Relaxed structures: amorphous SiO2/HfO2 with an oxide layer of 75% Sn and 25% Po

Each slab has the added oxide between SiO2 below and HfO2 above. Learned potentials melted, quenched and relaxed it. DFT then relaxed only its middle, for up to 12 steps.

A slab (Hf24O112Po2Si24Sn6), relaxed in r2SCAN:
168
Lattice="10.5 0 0 0 10.5 0 0 0 29" pbc="T T F"
O 4.05 3.231 5.096
O 6.595 4.036 5.169
O 1.349 4.02 5.348
O 7.47 6.649 5.359
O 6.12 1.372 5.506
O 5.039 7.69 5.514
O 3.249 5.728 5.579
Si 5.555 2.891 5.681
O 6.96 9.418 5.716
Si 2.902 4.169 5.829
O 9.084 4.483 5.767
Si 7.578 5.099 5.933
Si 6.583 7.89 5.995
O 8.576 0.774 6.187
Si 0.034 3.964 6.333
Si 3.808 7.034 6.343
Si 7.029 0.372 6.442
O 2.605 8.134 6.453
O 0.008 2.388 6.721
O 0.534 10.145 6.685
Si 9.966 0.881 6.997
O 5.448 2.96 7.287
Si 1.488 8.949 7.338
O 2.979 3.756 7.42
O 0.316 5.029 7.524
O 6.995 5.216 7.468
O 6.71 7.757 7.62
O 4.504 6.445 7.717
O 0.514 7.755 7.894
O 6.599 0.377 8.066
Si 4.164 3.02 8.244
Si 6.077 6.374 8.187
O 2.411 9.719 8.424
O 9.461 0.794 8.527
Si 0.559 6.25 8.535
O 3.743 1.508 8.652
Si 3.432 0.055 9.286
O 2.038 6.01 9.287
O 4.788 9.696 9.385
Si 6.103 0.118 9.537
O 4.072 4.066 9.567
O 9.878 5.93 9.601
O 6.154 5.926 9.696
O 10.03 3.133 9.761
Si 9.777 1.526 9.992
O 5.739 1.625 10.119
Si 3.169 5.331 10.288
Si 9.58 4.562 10.458
O 7.111 9.973 10.589
O 0.501 0.706 10.683
O 3.019 0.314 10.825
O 8.009 4.476 10.757
Si 6.58 5.117 11.037
O 8.588 1.466 11.099
O 4.016 6.498 11.105
O 2.416 4.474 11.462
O 5.679 3.921 11.732
Si 1.658 0.314 11.762
Si 7.596 0.421 11.834
Po 4.77 2.156 11.828
O 10.336 4.751 11.844
O 6.392 6.242 12.141
Si 4.988 7.043 12.39
O 1.561 9.319 12.382
Si 1.274 5.052 12.501
O 1.577 6.648 12.581
O 5.377 8.616 12.577
O 6.333 1.176 12.659
O 2.018 1.474 12.789
O 8.173 9.994 12.984
Si 1.348 8.044 13.372
O 4.39 6.567 13.83
O 1.259 4.282 13.894
O 7.573 7.259 14.034
O 10.347 8.032 13.953
Sn 6.785 9.03 14.046
Sn 1.625 2.444 14.519
O 3.617 2.797 14.458
O 8.796 4.907 14.749
O 0.062 1.228 14.759
O 2.216 8.058 14.811
Po 4.983 4.303 14.994
Si 7.936 6.229 15.18
O 5.317 8.985 15.507
Sn 3.999 7.446 15.721
O 7.692 9.901 15.702
Sn 0.123 7.587 15.845
O 6.583 5.8 16.012
O 5.88 2.9 16.082
Hf 9.381 0.586 16.185
O 3.806 5.496 16.169
Sn 9.786 4.181 16.316
O 0.801 5.777 16.304
O 8.822 6.997 16.292
O 1.03 3.086 16.408
O 8.684 2.466 16.589
O 0.187 9.378 16.59
Hf 6.399 9.463 17.409
O 5.376 0.716 17.619
O 5.263 7.559 17.554
O 2.752 7.792 17.594
Hf 6.643 2.325 17.824
O 8.481 4.75 17.793
O 0.093 0.888 17.907
O 7.918 0.481 17.953
O 2.6 0.735 18.079
Sn 1.758 5.918 18.124
Hf 6.78 6.088 18.126
O 2.924 4.164 18.166
O 7.656 8.012 18.247
O 5.957 4.243 18.28
Hf 1.357 9.561 18.314
Hf 1.478 2.538 18.465
O 0.343 7.421 18.508
O 0.44 4.469 18.602
Hf 4.163 0.669 19.407
Hf 4.15 7.759 19.417
O 5.287 9.431 19.355
Hf 9.225 0.765 19.533
O 5.297 2.326 19.546
Hf 9.233 4.134 19.589
Hf 4.362 4.179 19.556
Hf 9.153 7.965 19.572
O 5.347 6.128 19.696
O 10.494 9.616 19.721
O 10.488 2.441 19.849
O 7.956 2.551 19.772
O 2.732 6.145 19.909
O 2.756 9.392 19.917
O 2.811 2.473 20.031
O 8.234 6.03 19.954
O 8.068 9.611 20.128
O 9.19 0.781 21.644
O 9.188 4.278 21.646
O 3.936 7.775 21.645
O 9.185 7.776 21.64
O 3.941 0.78 21.651
O 3.938 4.277 21.652
O 1.411 0.78 21.845
O 6.658 0.776 21.842
O 1.408 4.278 21.846
O 6.657 4.275 21.844
O 1.405 7.778 21.834
O 6.656 7.777 21.834
Hf 2.525 2.529 22.136
Hf 7.774 2.527 22.129
Hf 2.522 6.029 22.129
Hf 7.772 6.027 22.123
Hf 2.522 9.527 22.127
Hf 7.772 9.526 22.121
Hf 5.186 0.774 23.236
Hf 10.436 0.776 23.232
Hf 5.186 4.276 23.237
Hf 10.433 4.277 23.235
Hf 5.185 7.775 23.229
Hf 10.433 7.777 23.227
O 3.888 2.53 23.615
O 9.136 2.529 23.606
O 3.886 6.03 23.607
O 9.135 6.032 23.602
O 3.888 9.525 23.602
O 9.137 9.528 23.597
O 1.079 2.528 23.659
O 6.331 2.524 23.655
O 1.078 6.03 23.653
O 6.33 6.028 23.651
O 1.08 9.524 23.651
O 6.331 9.523 23.651

A slab (Hf24O112Po2Si24Sn6), relaxed in r2SCAN:
168
Lattice="10.5 0 0 0 10.5 0 0 0 29" pbc="T T F"
O 5.556 5.339 5.037
O 2.915 6.08 5.064
O 3.831 10.454 5.077
O 4.749 7.971 5.158
O 6.627 9.704 5.18
O 1.243 9.675 5.311
Si 4.431 6.442 5.543
O 7.293 3.114 5.589
O 9.223 9.119 5.579
Si 5.069 9.499 5.616
O 1.045 4.351 5.698
O 0.517 7.113 5.696
Si 2.395 0.167 5.875
O 1.891 1.73 5.929
O 9.864 2.401 6.001
Si 6.113 4.17 6.035
Si 1.555 5.878 5.953
Si 0.204 8.68 6.088
Si 7.862 9.688 6.257
Si 0.844 2.901 6.434
O 4.822 3.277 6.508
Si 8.362 2.306 6.567
O 8.015 0.734 6.746
O 4.457 6.346 7.157
O 5.171 9.845 7.215
O 6.718 4.893 7.374
O 2.683 10.059 7.361
O 1.917 5.953 7.535
O 7.599 8.615 7.472
O 0.293 8.938 7.695
O 8.348 3.036 8.037
O 0.941 3.118 8.047
Si 4.509 2.993 8.087
Si 3.371 5.82 8.219
Si 4.021 10.445 8.197
O 3.85 1.557 8.286
Si 9.207 8.571 8.46
Si 7.117 3.914 8.618
O 3.652 4.265 8.637
O 5.871 2.974 8.995
O 9.219 7.035 9.02
O 3.266 6.929 9.367
Si 0.456 3.112 9.601
O 4.019 9.652 9.582
O 9.255 9.719 9.62
O 10.231 4.56 9.791
O 7.67 4.905 9.768
O 10.007 1.821 9.972
Si 9.085 5.702 9.982
Si 3.634 8.223 10.248
O 1.757 3.067 10.594
Si 9.822 0.354 10.688
O 4.958 7.739 11.024
O 2.35 8.446 11.196
O 0.83 0.053 11.25
O 4.298 5.101 11.342
O 9.186 6.206 11.508
O 8.746 0.342 11.911
Sn 2.658 4.201 11.889
Si 4.873 6.463 12.013
Si 1.75 9.583 12.166
O 1.433 5.592 12.423
O 6.409 6.22 12.448
O 3.051 10.295 12.892
Sn 10.107 5.358 13.007
O 3.95 6.926 13.247
O 0.639 8.886 13.164
O 5.861 9.884 13.154
O 8.303 7.932 13.333
O 9.845 3.453 13.404
O 3.264 3.313 13.528
Sn 7.738 10.387 13.537
Si 7.291 6.657 13.695
Si 4.411 10.325 13.866
Si 9.839 8.367 13.976
O 8.214 5.368 14.108
O 4.676 1.258 14.542
O 7.599 1.593 14.496
O 10.338 6.888 14.507
Sn 8.415 3.355 14.773
O 9.207 9.644 14.782
Si 3.269 3.902 15.029
O 6.337 6.915 14.994
O 4.072 9.272 15.045
Hf 4.081 7.341 15.147
O 1.697 4.401 15.231
O 4.282 5.157 15.241
O 6.524 3.565 15.73
Sn 5.631 1.781 16.182
O 3.69 2.95 16.288
O 2.363 7.151 16.275
O 9.306 3.869 16.428
Po 0.865 5.763 16.429
O 6.538 10.49 16.445
Hf 5.993 5.402 16.505
O 4.848 6.978 17.039
Po 8.104 10.409 17.75
O 7.307 1.995 17.965
O 2.206 5.155 18.005
O 7.41 5.448 18.004
O 4.765 1.646 18.138
O 4.978 4.649 18.098
O 7.364 8.437 18.122
O 10.008 8.357 18.14
O 2.161 8.983 18.238
O 2.177 1.685 18.299
O 9.905 1.837 18.286
Hf 8.799 3.459 18.414
O 10.014 5.333 18.401
Hf 3.329 7.337 18.388
Hf 3.35 3.366 18.452
O 4.598 8.959 18.606
Hf 3.317 0.069 18.823
Hf 8.711 6.977 18.75
O 7.067 10.466 19.61
Hf 0.689 1.699 19.797
Hf 6.058 1.821 19.785
Hf 6.038 5.18 19.799
Sn 6.111 8.603 19.819
Hf 0.68 8.821 19.759
O 7.244 3.556 19.93
Hf 0.897 5.221 19.896
O 1.904 7 19.85
O 1.966 3.525 19.975
O 4.644 6.856 20.079
O 1.919 0.009 20.219
O 4.635 3.428 20.21
O 9.926 3.533 20.239
O 7.219 6.919 20.185
O 9.927 10.449 20.236
O 4.626 0.297 20.346
O 9.915 7.037 20.353
O 0.551 1.756 21.919
O 5.801 1.756 21.917
O 0.552 5.256 21.922
O 5.802 5.258 21.919
O 0.555 8.751 21.924
O 5.803 8.754 21.92
O 3.274 1.764 22.113
O 8.524 1.755 22.111
O 3.273 5.267 22.115
O 8.525 5.259 22.115
O 3.274 8.762 22.115
O 8.526 8.756 22.115
Hf 4.389 0.012 22.401
Hf 9.64 0.007 22.402
Hf 4.389 3.515 22.401
Hf 9.639 3.507 22.402
Hf 4.392 7.013 22.404
Hf 9.643 7.008 22.407
Hf 1.804 1.762 23.503
Hf 7.052 1.756 23.502
Hf 1.804 5.263 23.507
Hf 7.054 5.257 23.504
Hf 1.807 8.76 23.508
Hf 7.055 8.756 23.504
O 0.508 0.012 23.877
O 2.95 0.014 23.926
O 5.757 0.01 23.876
O 8.199 0.006 23.926
O 0.508 3.513 23.877
O 2.95 3.514 23.927
O 5.758 3.511 23.875
O 8.199 3.505 23.925
O 0.513 7.007 23.883
O 2.956 7.015 23.934
O 5.762 7.008 23.877
O 8.204 7.008 23.932

A slab (Hf24O112Po2Si24Sn6), relaxed in r2SCAN:
168
Lattice="10.5 0 0 0 10.5 0 0 0 29" pbc="T T F"
O 7.792 6.409 5.104
O 9.318 0.576 5.218
O 5.131 6.697 5.212
O 0.735 9.336 5.242
O 4.4 3.028 5.294
O 6.5 4.325 5.257
O 9.634 3.344 5.388
O 7.236 1.981 5.543
O 1.735 3.892 5.479
O 2.828 7.731 5.501
O 10.344 5.91 5.595
Si 6.416 5.857 5.679
Si 8.843 1.992 5.878
Si 5.953 2.95 5.859
O 9.013 8.357 5.858
Si 0.259 4.372 5.999
Si 9.833 9.723 5.954
Si 9.035 6.769 6.06
Si 2.049 9.017 6.099
Si 3.193 3.701 6.207
O 2.794 10.474 6.207
Si 3.943 6.858 6.315
O 3.531 5.275 6.689
O 3.059 2.506 7.33
O 6.294 5.914 7.308
O 9.304 1.963 7.447
O 5.747 2.725 7.448
Si 2.815 0.906 7.559
O 0.318 4.396 7.626
O 8.743 6.346 7.632
O 4.352 7.884 7.551
O 1.593 8.544 7.582
O 9.842 10.011 7.554
Si 10.226 0.905 8.281
O 1.346 0.961 8.25
O 3.918 0.04 8.445
Si 7.461 5.685 8.41
O 7.516 4.09 8.727
Si 4.241 8.965 8.759
Si 6.322 3.008 8.915
O 1.603 6.291 8.942
Si 0.692 4.958 9.137
Si 1.62 7.909 9.073
O 5.74 8.965 9.319
O 5.054 3.593 9.743
O 7.095 6.561 9.69
O 3.031 8.415 9.72
O 9.784 1.135 9.783
O 6.878 1.74 9.76
O 0.334 8.447 9.903
O 9.93 5.443 10.083
O 1.406 3.874 10.167
Si 6.761 8.069 10.18
O 8.158 8.919 10.154
Si 9.588 8.759 10.89
Si 4.692 3.417 11.299
Si 9.871 1.137 11.377
Si 6.947 1.515 11.377
O 3.283 2.62 11.495
Si 1.744 3.2 11.636
Si 10.107 5.986 11.62
O 5.991 7.766 11.564
O 6.438 0.091 11.83
O 9.359 7.453 11.84
O 9.93 10.069 11.779
O 8.478 1.795 11.921
O 0.703 1.928 11.879
O 4.612 4.901 11.917
O 5.935 2.636 12.037
O 1.149 6.288 12.018
O 9.238 5.172 12.708
Sn 5.8 9.108 12.931
O 3.848 9.635 12.934
O 1.741 4.012 13.04
Si 5.023 5.441 13.379
O 6.485 6.036 13.55
O 7.739 8.627 13.638
Hf 1.78 5.899 13.885
O 3.817 6.443 13.862
Hf 8.382 6.596 13.902
Po 2.631 0.28 14.047
O 1.057 9.595 13.977
O 4.921 4.1 14.372
O 0.005 6.801 14.425
O 6.847 0.886 14.888
O 5.636 8.654 14.906
Po 7.081 2.92 15.07
O 8.194 5.15 15.446
O 2.124 7.501 15.399
Sn 0.296 8.505 15.52
Hf 7.527 9.574 15.467
O 3.406 9.974 15.71
O 9.5 10.233 15.675
Sn 4.024 7.909 15.771
O 2.27 4.861 15.912
O 8.732 7.732 15.889
O 1.49 0.954 16.32
Sn 4.324 4.475 16.257
O 8.373 2.411 16.643
O 5.835 3.115 16.635
O 4.894 6.309 16.601
Sn 10.112 1.369 16.674
Sn 8.458 6.103 17.147
O 6.927 9.337 17.28
O 0.762 8.905 17.491
O 0.357 3.178 17.65
O 3.73 8.575 17.697
Hf 2.633 10.348 17.704
Hf 1.571 4.762 17.838
O 3.453 3.817 17.915
O 10.31 6.129 17.964
O 4.182 1.007 18.105
O 7.5 4.614 18.225
O 9.489 1.04 18.537
O 7.57 7.106 18.656
Hf 7.563 2.488 18.764
O 2.099 6.39 18.954
Hf 7.267 9.329 19.149
O 6.865 0.761 19.178
O 1.929 1.031 19.224
Hf 0.438 7.807 19.158
Hf 3.799 2.425 19.332
Hf 3.804 7.504 19.385
Hf 0.334 2.207 19.497
O 4.96 5.919 19.482
O 5.712 3.324 19.811
O 1.922 3.566 19.838
Hf 6.784 5.652 19.753
O 9.21 8.767 19.832
O 9.035 3.278 19.936
O 5.508 8.675 19.915
O 2.099 8.769 19.862
O 0.291 2.133 21.532
O 3.788 2.134 21.531
O 7.289 2.135 21.533
O 0.291 7.385 21.523
O 3.791 7.386 21.523
O 7.293 7.386 21.525
O 0.291 4.66 21.721
O 3.788 4.66 21.718
O 7.29 4.662 21.721
O 0.29 9.912 21.721
O 3.796 9.913 21.72
O 7.294 9.914 21.718
Hf 2.039 3.543 22.014
Hf 5.538 3.546 22.011
Hf 9.039 3.545 22.012
Hf 2.043 8.797 22.004
Hf 5.544 8.797 22.004
Hf 9.041 8.797 22.007
Hf 0.291 0.88 23.115
Hf 3.793 0.88 23.114
Hf 7.293 0.881 23.115
Hf 0.292 6.133 23.109
Hf 3.79 6.133 23.107
Hf 7.291 6.133 23.109
O 2.039 2.173 23.489
O 5.536 2.178 23.487
O 9.043 2.176 23.487
O 2.041 4.983 23.538
O 5.539 4.988 23.533
O 9.04 4.986 23.536
O 2.039 7.426 23.476
O 5.541 7.428 23.479
O 9.044 7.426 23.481
O 2.044 10.231 23.534
O 5.546 10.234 23.536
O 9.039 10.232 23.539

A slab (Hf24O112Po2Si24Sn6), relaxed in r2SCAN:
168
Lattice="10.5 0 0 0 10.5 0 0 0 30" pbc="T T F"
O 3.676 7.601 5.467
O 3.082 10.198 5.601
O 5.307 5.463 5.682
O 2.122 2.226 5.764
O 2.661 4.949 5.758
O 0.123 4.007 5.959
O 5.762 9.239 5.974
Si 3.829 6.07 6.064
Si 4.127 9.036 6.146
O 0.396 0.261 6.192
O 7.866 4.524 6.216
O 7.292 7.121 6.207
Si 1.979 0.696 6.34
O 8.884 2.026 6.317
Si 1.704 3.715 6.32
O 8.358 9.813 6.271
Si 9.169 3.607 6.641
Si 6.698 5.622 6.563
Si 7.172 8.71 6.64
Si 9.377 0.523 6.769
O 3.804 6.419 7.647
O 4.008 9.13 7.763
O 2.336 0.606 7.934
O 1.901 3.538 7.923
O 6.119 5.39 8.115
O 9.402 3.874 8.226
O 7.287 8.563 8.274
O 9.405 0.626 8.396
O 8.967 6.445 8.51
Si 4.685 5.792 8.838
Si 3.455 10.267 8.758
Si 9.754 5.168 9.131
O 0.86 5.498 9.183
Si 8.414 7.812 9.184
O 4.608 0.813 9.281
Si 2.007 4.337 9.3
O 3.566 4.752 9.47
O 9.64 8.848 9.581
Si 9.785 10.472 9.81
O 2.762 9.329 9.877
O 0.773 0.553 10.147
O 5.148 6.649 10.105
O 1.433 3.295 10.4
O 9.374 4.82 10.638
O 7.658 7.43 10.569
Si 4.507 1.473 10.808
O 5.176 2.91 10.894
Si 1.395 1.804 11.009
O 8.91 0.481 11.075
Si 6.144 7.394 11.132
O 2.943 1.459 11.246
O 5.481 8.869 11.194
O 6.862 4.672 11.321
Sn 2.058 8.674 11.54
O 2.507 6.788 11.661
Si 8.384 4.366 11.782
O 5.263 0.716 12.045
Si 5.562 3.991 12.049
O 8.476 2.763 12.22
O 4.237 4.871 12.222
O 0.423 1.82 12.313
Si 9.336 1.365 12.391
Si 4.867 9.706 12.431
O 0.425 9.052 12.531
O 6.141 6.885 12.687
O 3.292 9.594 12.685
Si 3.114 5.847 12.839
O 8.721 5.107 13.173
O 1.904 4.932 13.378
O 6.054 3.523 13.532
O 9.048 0.581 13.767
O 5.454 9.131 13.82
O 3.878 6.796 13.966
Si 5.392 7.484 14.022
Sn 7.829 3.902 14.478
Sn 0.128 9.196 14.473
Sn 0.785 4.266 14.821
O 9.739 3.087 14.923
O 2.903 1.212 15.044
O 9.112 8.193 15.05
O 6.071 7.325 15.445
Po 4.864 1.48 15.499
O 1.9 8.673 15.494
O 0.3 6.002 15.616
O 7.335 2.512 15.807
O 0.2 0.161 15.866
Hf 8.643 0.914 15.881
O 7.926 5.122 16.003
O 2.25 4.062 16.078
O 7.029 10.343 16.131
Hf 8.968 6.788 16.528
Hf 2.166 0.156 16.641
O 4.373 10.357 16.642
Po 2.025 6.961 16.747
Sn 5.893 8.82 16.834
O 4.42 2.856 16.902
O 4.074 7.828 17.316
Si 2.864 3.254 17.367
O 0.242 7.809 17.399
O 7.633 7.937 17.524
O 8.997 1.724 17.628
O 2.066 1.862 17.607
Hf 8.088 3.769 17.756
O 9.116 5.522 18.168
O 6.455 4.207 18.626
O 2.777 4.318 18.563
O 2.242 9.735 18.591
O 5.774 9.215 18.891
O 2.07 7.079 19.121
O 9.43 9.829 19.055
Hf 3.903 8.228 19.346
Sn 0.517 8.567 19.299
O 9.262 3.409 19.376
Hf 9.322 1.375 19.648
Hf 7.915 8.285 19.556
O 7.352 1.402 20.012
O 4.13 1.315 20.078
O 4.367 6.51 20.122
O 7.251 6.547 20.133
O 9.676 7.311 20.051
O 0.719 1.528 20.283
Hf 2.6 5.242 20.348
Hf 5.943 5.047 20.396
Hf 9.279 5.252 20.357
Hf 5.815 0.326 20.495
Hf 2.351 0.517 20.532
O 0.699 4.73 20.824
O 4.058 9.409 20.934
O 4.135 4.142 20.977
O 1.116 9.354 20.959
O 7.331 9.398 21.006
O 7.643 4.227 21.071
O 2.392 0.212 22.601
O 5.892 0.215 22.595
O 9.383 0.214 22.597
O 2.394 5.464 22.605
O 5.896 5.467 22.607
O 9.385 5.465 22.609
O 2.396 2.935 22.794
O 5.893 2.938 22.799
O 9.391 2.939 22.797
O 2.395 8.185 22.796
O 5.898 8.185 22.8
O 9.394 8.185 22.797
Hf 0.644 4.052 23.086
Hf 4.145 4.052 23.087
Hf 7.642 4.055 23.09
Hf 0.643 9.3 23.082
Hf 4.147 9.299 23.08
Hf 7.644 9.301 23.081
Hf 2.394 1.463 24.184
Hf 5.892 1.461 24.183
Hf 9.39 1.464 24.183
Hf 2.395 6.715 24.188
Hf 5.896 6.714 24.193
Hf 9.393 6.715 24.192
O 0.636 0.168 24.553
O 4.146 0.165 24.553
O 7.639 0.168 24.555
O 0.645 2.608 24.606
O 4.141 2.607 24.613
O 7.642 2.61 24.613
O 0.645 5.418 24.56
O 4.144 5.417 24.562
O 7.641 5.418 24.571
O 0.645 7.861 24.611
O 4.145 7.86 24.611
O 7.647 7.863 24.615

A slab (Hf24O112Po2Si24Sn6), relaxed in r2SCAN:
168
Lattice="10.5 0 0 0 10.5 0 0 0 29" pbc="T T F"
O 2.317 4.683 5.025
O 4.77 3.497 5.218
O 10.159 4.002 5.187
O 4.715 6.122 5.295
O 7.372 3.883 5.577
Si 3.841 4.795 5.617
O 1.594 2.268 5.798
Si 1.159 3.825 5.813
O 6.919 7.622 5.829
O 6.469 1.469 6.05
Si 6.066 3.047 6.101
Si 8.874 3.632 6.139
O 2.811 0.039 6.171
O 8.157 9.908 6.171
Si 5.41 7.195 6.305
O 8.982 2.022 6.432
O 4.389 8.449 6.373
O 9.612 7.793 6.585
Si 7.846 0.887 6.728
Si 8.081 8.376 6.713
Si 2.26 1.358 6.947
Si 3.17 9.232 7.064
O 3.602 4.779 7.216
O 1.856 8.238 7.231
O 1.033 4.197 7.4
O 8.996 4.578 7.461
O 5.712 3.369 7.673
Si 0.318 7.854 7.706
O 3.384 2.216 7.759
O 5.585 6.609 7.82
O 1.217 0.791 8.05
Si 4.162 3.597 8.158
O 7.768 0.681 8.313
Si 10.361 4.846 8.314
O 7.567 8.204 8.272
O 3.718 9.927 8.44
O 0.245 6.421 8.48
O 10.392 9.069 8.682
Si 6.38 7.407 8.972
Si 0.611 10.401 9.216
O 5.623 0.821 9.675
O 4.002 3.973 9.724
O 10.054 4.088 9.748
O 5.521 8.532 9.718
Si 4.745 9.947 9.711
Si 7.222 1.136 9.77
O 6.921 6.285 9.944
O 9.971 0.605 10.096
O 7.715 2.668 10.086
O 1.746 9.999 10.243
Si 8.919 3.528 10.813
O 7.708 0.165 11.005
O 4.068 9.903 11.178
Si 3.859 4.354 11.308
Si 9.238 10.211 11.258
O 3.066 5.801 11.438
O 9.496 8.639 11.46
Si 2.536 9.77 11.605
O 8.415 4.757 11.737
Sn 6.806 5.806 11.779
O 9.498 2.568 11.986
O 5.315 4.557 11.999
O 2.047 8.231 12.006
O 3.032 3.24 12.116
Si 2.484 6.751 12.608
O 9.991 0.177 12.67
O 2.137 0.283 12.746
O 0.971 6.282 13.118
O 6.645 7.182 13.117
Si 9.941 1.719 13.264
Hf 10.409 8.276 13.262
Sn 2.672 2 13.588
O 0.759 2.439 13.854
O 3.443 6.91 13.877
O 4.324 1.193 14.221
O 9.392 6.814 14.371
O 8.861 1.463 14.503
O 1.331 8.611 14.532
O 9.094 9.185 14.645
Po 5.587 6.456 14.861
Po 0.161 5.403 15.021
Si 9.227 0.167 15.435
O 4.773 8.073 15.643
O 4.253 4.965 15.738
Hf 2.78 8.055 15.73
O 2.805 2.704 15.782
O 0.256 0.368 15.875
O 1.726 6.233 16.062
Sn 4.145 0.934 16.151
Sn 8.84 7.922 16.317
O 7.049 6.877 16.389
O 2.759 10.002 16.486
O 5.778 10.48 16.488
Si 3.77 3.766 16.636
O 9.799 6.172 16.768
O 8.412 10.101 16.75
O 4.952 2.649 17.097
O 0.254 8.434 17.362
Hf 0.973 10.409 17.631
O 2.787 7.732 17.907
O 2.888 4.22 17.974
O 10.379 1.612 18.121
Hf 1.053 6.642 18.135
Hf 6.692 10.019 18.102
O 2.459 1.337 18.265
O 7.564 1.512 18.319
O 7.886 4.694 18.325
O 5.39 4.916 18.277
O 8.055 8.143 18.261
O 0.351 4.741 18.456
Sn 6.488 3.172 18.613
Hf 6.548 6.563 18.645
O 5.495 8.349 18.594
Hf 1.212 2.989 18.748
O 5.266 0.375 19.196
O 10.351 10.06 19.507
Hf 9.069 1.356 19.729
O 10.241 6.805 19.699
Hf 3.778 8.11 19.677
Hf 3.923 4.795 19.786
Hf 9.214 4.82 19.807
Hf 3.741 1.25 19.85
O 4.972 2.996 19.93
Sn 9.188 8.47 19.894
O 2.461 6.419 20.071
O 5.019 6.488 20.116
O 10.267 3.011 20.185
O 2.805 9.891 20.219
O 7.84 10.033 20.202
O 2.491 3.079 20.308
O 7.78 3.077 20.301
O 7.777 6.48 20.278
O 8.949 1.25 21.919
O 3.697 1.257 21.911
O 3.695 4.758 21.915
O 8.946 4.755 21.918
O 3.691 8.266 21.913
O 8.943 8.255 21.917
O 1.172 1.258 22.106
O 6.423 1.256 22.112
O 1.17 4.759 22.107
O 6.423 4.757 22.112
O 1.167 8.259 22.107
O 6.418 8.257 22.109
Hf 2.288 3.008 22.396
Hf 7.538 3.006 22.405
Hf 2.284 6.51 22.398
Hf 7.535 6.509 22.403
Hf 2.287 10.008 22.395
Hf 7.536 10.007 22.402
Hf 4.95 1.255 23.497
Hf 10.205 1.254 23.498
Hf 4.951 4.756 23.499
Hf 10.203 4.755 23.5
Hf 4.948 8.258 23.497
Hf 10.2 8.257 23.499
O 0.852 3.005 23.92
O 3.659 3.009 23.868
O 6.099 3.006 23.925
O 8.912 3.008 23.874
O 0.849 6.507 23.922
O 3.655 6.512 23.868
O 6.096 6.507 23.925
O 8.909 6.509 23.873
O 0.851 10.007 23.922
O 3.658 10.013 23.869
O 6.098 10.005 23.925
O 8.909 10.006 23.875
